Relaxed surfaces of ZnSiAsSb (Cc)

Miller indices refer to the conventional cell with roughly a = 8.3 Å, b = 8.3 Å, c = 7.1 Å, beta = 125.9°. A slab's termination, or an adsorbate's site, needn't be the most stable one. Unless it was free, the lattice is the bulk crystal's, which may come from another functional.

A (010) slab (6 As, 6 Sb, 6 Si and 6 Zn atoms), relaxed in r2SCAN:
24
Lattice="6.9894 0 0 2.1992 6.7371 0 0 0 24.8075" pbc="T T F"
As 8.081 5.896 6.852
Sb 3.636 2.514 7.097
Si 3.979 0.024 7.681
Zn 1.27 3.641 7.752
Zn 6.736 0.03 9.047
Sb 4.437 5.856 9.286
As 6.833 2.488 9.371
Si 4.566 3.273 9.376
As 3.353 2.514 11.308
Si 1.067 3.211 11.305
Sb 7.974 5.798 11.345
Zn 3.345 0.066 11.513
Zn 4.444 3.435 13.294
Sb 6.875 2.429 13.462
As 4.453 5.883 13.5
Si 2.167 6.58 13.503
As 7.933 5.856 15.436
Si 5.666 6.642 15.431
Sb 3.337 2.488 15.522
Zn 7.835 3.399 15.761
Zn 0.17 0.273 17.056
Si 5.078 3.393 17.126
Sb 4.736 5.883 17.71
As 6.981 2.527 17.956

A (010) slab (6 As, 6 Sb, 6 Si and 6 Zn atoms), relaxed in r2SCAN:
24
Lattice="6.9894 0 0 2.1992 6.7371 0 0 0 24.8241" pbc="T T F"
Sb 4.681 5.861 6.776
As 6.923 2.642 7.283
Zn 0.32 0.231 7.7
Si 4.829 3.599 7.818
As 3.358 2.434 9.202
Si 1.115 3.257 9.243
Zn 5.473 6.658 9.235
Sb 7.962 5.818 9.429
Zn 4.493 3.387 11.219
As 4.431 5.856 11.337
Sb 6.924 2.441 11.403
Si 2.168 6.592 11.566
Si 5.663 6.592 13.258
Sb 3.429 2.441 13.421
As 7.925 5.856 13.487
Zn 7.988 3.387 13.605
Sb 4.467 5.818 15.395
As 6.853 2.434 15.622
Si 4.609 3.257 15.581
Zn 8.968 6.658 15.589
Si 1.334 3.599 17.006
Zn 3.814 0.231 17.124
As 3.429 2.642 17.541
Sb 8.176 5.861 18.049

A (11-1) slab (6 As, 6 Sb, 6 Si and 6 Zn atoms), relaxed in r2SCAN with the first 10 atoms held:
24
Lattice="5.8425 0 0 2.8652 6.3751 0 0 0 29.1377" pbc="T T F"
Sb 5.121 4.128 11.557
Zn 3.622 2.133 12.36
As 5.112 0.262 12.919
Si 6.664 4.741 13.523
As 2.097 2.823 14.166
Si 0.704 0.962 14.699
Sb 5.049 5.366 15.437
Zn 3.434 3.423 16.136
Sb 5.116 1.505 16.777
Zn 6.482 5.884 17.581
As 5.353 2.769 7.567
Zn 3.68 4.366 7.918
Si 3.685 1.011 7.991
As 7.822 5.553 9.023
Si 6.561 3.555 9.488
Sb 2.284 1.624 10.153
Zn 3.495 6.113 10.908
As 2.173 4.019 18.101
Si 6.667 2.179 18.731
As 2.021 0.228 19.415
Si 3.457 4.688 19.993
Sb 5.266 2.939 20.793
Zn 3.876 0.55 20.966
Sb 7.568 4.672 21.962

A (20-1) slab (6 As, 6 Sb, 6 Si and 6 Zn atoms), relaxed in r2SCAN with the first 8 atoms held:
24
Lattice="7.0361 0 0 -2.1891 6.6869 0 0 0 24.8327" pbc="T T F"
Si 1.758 2.425 11.273
Sb 1.857 4.995 11.338
As -0.519 1.707 11.406
Zn 4.306 5.94 11.494
Si 5.421 2.572 13.339
Sb 3.009 1.679 13.404
As 5.394 4.959 13.473
Zn 0.683 5.744 13.56
Sb 6.267 1.865 6.771
As 1.775 5.269 7.224
Zn 1.478 2.831 7.74
Si 3.853 6.267 7.69
Si 0.711 5.957 9.213
As 2.921 1.654 9.339
Zn 5.326 2.295 9.293
Sb 5.367 4.987 9.269
Sb -0.493 1.597 15.429
Si 4.222 5.715 15.423
As 1.953 4.935 15.575
Zn 1.977 2.437 15.731
Si 0.583 6.183 16.995
Zn 4.912 2.59 17.155
Sb 5.339 5.156 17.686
As 2.878 1.567 17.901

A (110) slab (6 As, 6 Sb, 6 Si and 6 Zn atoms), relaxed in r2SCAN with the first 10 atoms held:
24
Lattice="5.8425 0 0 2.8598 6.4287 0 0 0 28.9801" pbc="T T F"
Sb 2.19 0.903 11.486
Zn 3.622 2.947 12.317
As 7.939 4.816 12.81
Zn 0.574 0.337 13.473
As 5.112 2.308 14.162
Si 6.547 4.162 14.632
Sb 5.116 6.167 15.404
Si 3.799 1.692 16.054
Sb 2.184 3.611 16.663
Zn 3.617 5.655 17.494
As 1.717 2.125 7.324
Zn 3.455 0.722 7.923
Zn 3.106 3.735 8.529
As 8.054 5.999 9.006
Si 0.788 1.483 9.412
Sb 5.123 3.451 10.169
Si 6.658 5.407 10.893
As 5.055 1.106 17.964
Zn 6.455 2.965 18.673
As 5.292 5.035 19.269
Si 3.671 0.584 19.849
Si 3.332 4.679 20.391
Sb 2.053 2.408 20.787
Sb 5.434 0.219 21.682

A (100) slab (8 As, 8 Sb, 8 Si and 8 Zn atoms), relaxed in r2SCAN with the first 16 atoms held:
32
Lattice="7.0869 0 0 0 8.2588 0 0 0 25.1847" pbc="T T F"
Si 7.023 2.995 10.462
Si 3.479 5.264 10.462
Zn 3.608 0.922 10.642
Zn 0.064 7.337 10.642
Sb 2.357 3.125 11.348
Sb 5.9 5.134 11.348
As 5.945 1.078 11.4
As 2.401 7.181 11.4
Si 5.938 1.134 13.784
Si 2.395 7.124 13.784
Zn 2.523 3.207 13.964
Zn 6.067 5.051 13.964
Sb 1.272 1.004 14.67
As 4.86 3.051 14.723
As 1.317 5.207 14.723
Sb 4.816 7.255 14.67
Si 0.951 1.19 6.831
Si 4.521 7.162 7.022
Zn 4.665 3.128 7.774
Zn 1.102 5.174 7.78
Sb 3.292 0.956 7.975
Sb 6.906 7.392 7.98
As 7.062 3.026 8.079
As 3.512 5.26 8.071
Si 5.082 2.451 16.979
As 4.188 0.161 17.083
Si 1.551 4.871 17.125
Zn 1.632 0.192 17.23
Sb 0.447 2.59 17.832
Zn 5.478 6.399 17.841
Sb 3.84 4.342 18.285
As 0.701 6.593 18.438

A (221) slab (12 As, 12 Sb, 12 Si and 12 Zn atoms), relaxed in r2SCAN with the first 16 atoms held:
48
Lattice="5.8425 0 0 -0.1283 16.404 0 0 0 24.6396" pbc="T T F"
Si 0.704 4.52 11.198
Zn 0.574 0.524 11.305
As 5.112 2.612 11.336
Sb 5.116 6.666 11.297
Si 0.816 8.725 11.298
Sb 5.044 10.738 11.27
As 4.951 14.868 11.291
Zn 0.634 12.939 11.413
Si 3.559 14.824 13.226
Sb 2.256 0.566 13.326
Si 3.799 2.624 13.327
Sb 2.184 4.638 13.299
As 2.091 8.768 13.32
Zn 3.429 10.828 13.334
Zn 3.617 6.839 13.442
As 2.124 12.916 13.365
Sb 4.908 6.465 6.865
Sb 5.053 2.407 6.954
As 4.68 10.612 7.045
As 4.832 14.84 7.25
Zn 0.045 12.622 7.648
Si 0.335 4.531 7.749
Zn 0.18 8.705 7.74
Si 0.383 0.304 7.784
Si 3.625 10.619 9.107
Zn 3.521 6.713 9.166
Sb 2.113 12.715 9.244
Sb 2.325 0.465 9.308
Zn 3.672 2.723 9.313
As 2.107 4.619 9.279
As 2.124 8.733 9.288
Si 3.656 14.743 9.295
As 5.081 2.597 15.331
As 5.225 6.771 15.312
Si 0.702 8.776 15.269
Zn 0.599 4.632 15.407
Sb 5.11 10.894 15.37
Si 0.861 12.937 15.419
Sb 5.061 14.94 15.359
Zn 0.863 0.694 15.565
Si 3.421 6.768 16.71
Si 3.23 2.507 16.787
Zn 3.133 11.084 17.029
Zn 2.983 15.039 16.986
Sb 2.004 8.724 17.502
As 1.792 13.013 17.538
Sb 2.223 4.702 17.597
As 2.148 0.771 17.718

A (22-3) slab (10 As, 10 Sb, 10 Si and 10 Zn atoms), relaxed in r2SCAN with the first 8 atoms held:
40
Lattice="5.8425 0 0 -0.1069 16.2358 0 0 0 22.6915" pbc="T T F"
Si 0.597 15.721 11.24
As 2.097 1.418 11.333
Si 0.821 3.441 11.341
Sb 2.144 9.53 11.333
Zn 0.462 11.552 11.342
Sb 2.077 13.617 11.305
As 2.135 5.431 11.379
Zn 0.644 7.382 11.452
Sb 2.463 1.702 6.879
Sb 2.476 13.659 6.921
As 2.148 5.662 6.962
As 2.309 9.5 7.244
Si 1.182 3.666 7.673
Zn 1.089 15.747 7.707
Si 1.154 7.562 7.823
Zn 1.075 11.616 7.754
Zn 3.36 5.492 9.227
Si 3.596 9.727 9.217
Si 3.638 13.63 9.191
Zn 3.55 1.264 9.311
Sb 5.076 3.479 9.283
Sb 4.979 7.555 9.299
As 4.984 11.635 9.274
As 5.032 15.606 9.296
Zn 3.383 1.414 13.429
Sb 5.08 3.438 13.421
Si 3.545 5.529 13.389
As 4.963 7.473 13.377
Si 3.667 9.454 13.418
As 4.925 11.498 13.391
Sb 4.961 15.596 13.368
Zn 3.454 13.457 13.542
Si 0.941 11.651 14.758
Si 1.098 15.597 14.943
Zn 0.96 7.37 14.969
Zn 1.289 3.193 15.075
Sb 2.255 9.628 15.584
As 1.966 13.527 15.636
As 2.396 1.094 15.722
Sb 2.5 5.417 15.713

A (31-2) slab (8 As, 8 Sb, 8 Si and 8 Zn atoms), relaxed in r2SCAN with the first 12 atoms held:
32
Lattice="7.0361 0 0 0.2833 10.8157 0 0 0 24.1999" pbc="T T F"
Zn 2.073 9.312 10.54
As 4.398 10.071 10.76
Zn 3.013 5.284 11.111
Sb 5.463 6.218 11.328
Si 4.088 1.512 11.548
Sb 6.5 2.313 11.95
Si 5.561 8.618 12.25
As 0.802 9.229 12.648
Zn 6.636 4.676 13.095
As 1.926 5.435 13.315
Zn 0.541 0.648 13.666
Sb 2.99 1.581 13.883
Si 3.214 7.92 7.288
As 5.532 7.653 7.457
As 6.817 3.985 8.041
Sb 0.9 0.027 8.487
Zn 4.661 3.379 8.7
Zn 5.933 9.699 8.81
Si 6.615 6.211 9.01
Sb 2.041 6.897 9.359
Si 0.623 2.312 9.605
As 2.87 3.014 10.173
Si 1.875 7.635 14.203
Sb 4.334 8.571 14.547
Si 2.989 3.997 14.804
Zn 4.762 0.251 15.175
As 5.239 4.597 15.22
Zn 5.859 6.858 15.73
As 6.853 0.802 16.147
Si 6.719 3.058 16.059
Sb 1.163 7.206 16.714
Sb 1.695 4.36 17.047

A (021) slab (8 As, 8 Sb, 8 Si and 8 Zn atoms), relaxed in r2SCAN with the first 16 atoms held:
32
Lattice="7.0361 0 0 0.0976 8.2658 0 0 0 25.274" pbc="T T F"
Si 5.421 1.933 10.492
Zn 1.931 4.22 10.483
Zn 5.344 6.288 10.662
Si 1.856 8.134 10.657
As 6.517 0.008 11.373
Sb 3.009 2.006 11.385
Sb 6.518 4.073 11.43
As 3.019 6.208 11.447
Zn 6.495 0.116 13.827
Si 3.046 6.095 13.836
Zn 2.872 2.184 14.005
Si 6.42 4.03 14.001
As 4.143 4.169 14.717
Sb 0.634 6.167 14.728
As 0.547 2.104 14.791
Sb 4.143 8.234 14.774
Si 4.263 3.856 6.936
Si 0.935 5.909 7.083
Zn 4.494 8.144 7.721
Zn 0.713 2.15 7.799
As 2.109 4.088 8.029
Sb 5.584 5.866 7.99
As 5.369 2.044 8.109
Sb 1.935 8.081 8.062
Si 0.335 2.425 17.118
Zn 4.048 4.697 17.158
Sb 1.353 4.915 17.315
Si 3.718 0.338 17.358
Zn 7.1 7.164 17.991
Sb 5.026 2.45 18.232
As 1.548 0.762 18.29
As 4.77 6.732 18.359

A (021) slab (8 As, 8 Sb, 8 Si and 8 Zn atoms), relaxed in r2SCAN with the first 16 atoms held:
32
Lattice="7.0361 0 0 0.0976 8.2658 0 0 0 25.274" pbc="T T F"
Si 5.421 1.933 10.492
Zn 1.931 4.22 10.483
Zn 5.344 6.288 10.662
Si 1.856 8.134 10.657
As 6.517 0.008 11.373
Sb 3.009 2.006 11.385
Sb 6.518 4.073 11.43
As 3.019 6.208 11.447
Zn 6.495 0.116 13.827
Si 3.046 6.095 13.836
Zn 2.872 2.184 14.005
Si 6.42 4.03 14.001
As 4.143 4.169 14.717
Sb 0.634 6.167 14.728
As 0.547 2.104 14.791
Sb 4.143 8.234 14.774
Si 4.263 3.869 6.95
Si 0.934 5.91 7.041
Zn 4.5 8.148 7.725
Zn 0.731 2.154 7.804
As 2.112 4.104 8.033
Sb 5.594 5.869 8
As 5.379 2.055 8.104
Sb 1.936 8.073 8.059
Si 0.308 2.463 17.118
Zn 3.991 4.66 17.154
Sb 1.328 4.923 17.33
Si 3.693 0.42 17.373
Zn 0.107 7.228 17.963
As 4.814 6.746 18.129
As 1.533 0.817 18.309
Sb 5.013 2.472 18.253
